Relaxed crystal structures

RbScCl2F2 (P4/mmm), relaxed in r2SCAN:
{"group": "P4/mmm", "cell": {"a": 4.046, "c": 8.515}, "sites": [["Rb", "1a", 0, 0, 0], ["Sc", "1d", 0.5, 0.5, 0.5], ["Cl", "2h", 0.5, 0.5, 0.2071], ["F", "2e", 0, 0.5, 0.5]]}

Be2AlCl2F5 (C2/m), relaxed in r2SCAN:
{"group": "C2/m", "cell": {"a": 18.367, "b": 3.482, "c": 4.972, "beta": 103.67}, "sites": [["Al", "2a", 0, 0, 0], ["F", "2b", 0, 0.5, 0], ["F", "4i", 0.0835, 0, 0.2798], ["F", "4i", 0.0572, 0, 0.7508], ["Be", "4i", 0.1196, 0, 0.592], ["Cl", "4i", 0.1826, 0.5, 0.6931]]}

Be2AlCl3F4 (Fmmm), relaxed in r2SCAN:
{"group": "Fmmm", "cell": {"a": 6.997, "b": 7.21, "c": 26.223}, "sites": [["Al", "8d", 0.25, 0, 0.25], ["Be", "8i", 0, 0, 0.05], ["Be", "8i", 0, 0, 0.1496], ["Cl", "8g", 0.2213, 0, 0], ["Cl", "16m", 0, 0.2161, 0.0996], ["F", "16n", 0.1788, 0, 0.184], ["F", "8f", 0.25, 0.25, 0.25], ["F", "8i", 0, 0, 0.2688]]}

BeClF (Cmc21), relaxed in r2SCAN:
{"group": "Cmc2_1", "cell": {"a": 3.272, "b": 13.361, "c": 4.728}, "sites": [["Be", "4a", 0, 0.0646, 0.305], ["F", "4a", 0, 0.0296, -0.0054], ["Cl", "4a", 0.5, 0.1509, 0.3889]]}

Be3Cl2F4 (C2/c), relaxed in r2SCAN:
{"group": "I2/a", "cell": {"a": 9.677, "b": 4.834, "c": 11.527, "beta": 100.5}, "sites": [["Be", "4e", 0.25, 0.0488, 0], ["Be", "8f", 0.9918, 0.1537, 0.1748], ["Cl", "8f", 0.1512, 0.3124, 0.0982], ["F", "8f", 0.8566, 0.1306, 0.081], ["F", "8f", 0.9693, 0.3676, 0.2695]]}

MgClF (Pmmn), relaxed in r2SCAN:
{"group": "Pmmn", "origin": 2, "cell": {"a": 3.716, "b": 3.52, "c": 8.291}, "sites": [["Mg", "2b", 0.25, 0.75, 0.1354], ["Cl", "2a", 0.25, 0.25, 0.3206], ["F", "2a", 0.25, 0.25, 0.9566]]}

LiCaClF2 (P4/nmm), relaxed in r2SCAN:
{"group": "P4/nmm", "origin": 2, "cell": {"a": 3.759, "c": 11.14}, "sites": [["Ca", "2c", 0.25, 0.25, 0.1218], ["Li", "2c", 0.25, 0.25, 0.519], ["F", "2a", 0.75, 0.25, 0], ["F", "2b", 0.75, 0.25, 0.5], ["Cl", "2c", 0.25, 0.25, 0.7699]]}
